Relaxed crystal structures

RbBiO2 (C2/c), no spin, relaxed in r2SCAN:
{"group": "C2/c", "cell": {"a": 8.09, "b": 8.504, "c": 5.981, "beta": 123.81}, "sites": [["Bi", "4e", 0, 0.0972, 0.25], ["Rb", "4e", 0, 0.6341, 0.25], ["O", "8f", 0.1818, 0.9405, 0.2147]]}

AgBiO2 (C2/c), no spin, relaxed in r2SCAN:
{"group": "C2/c", "cell": {"a": 12.797, "b": 4.541, "c": 5.754, "beta": 113.88}, "sites": [["Bi", "4e", 0, 0.2147, 0.25], ["Ag", "4c", 0.25, 0.25, 0], ["O", "8f", 0.1031, 0.0883, 1.0228]]}

PbHgO2 (C2/c), relaxed in r2SCAN:
{"group": "C2/c", "cell": {"a": 11.66, "b": 5.645, "c": 5.939, "beta": 120.36}, "sites": [["Pb", "4e", 0, 0.204, 0.25], ["Hg", "4c", 0.25, 0.25, 0], ["O", "8f", 0.1271, 0.0532, 0.0637]]}

PbHgO2 (C2/c), no spin, relaxed in r2SCAN:
{"group": "C2/c", "cell": {"a": 8.364, "b": 7.771, "c": 6.331, "beta": 133.1}, "sites": [["Pb", "4e", 0, 0.1206, 0.25], ["Hg", "4e", 0, 0.6066, 0.25], ["O", "8f", 0.1929, 0.0837, 0.0858]]}
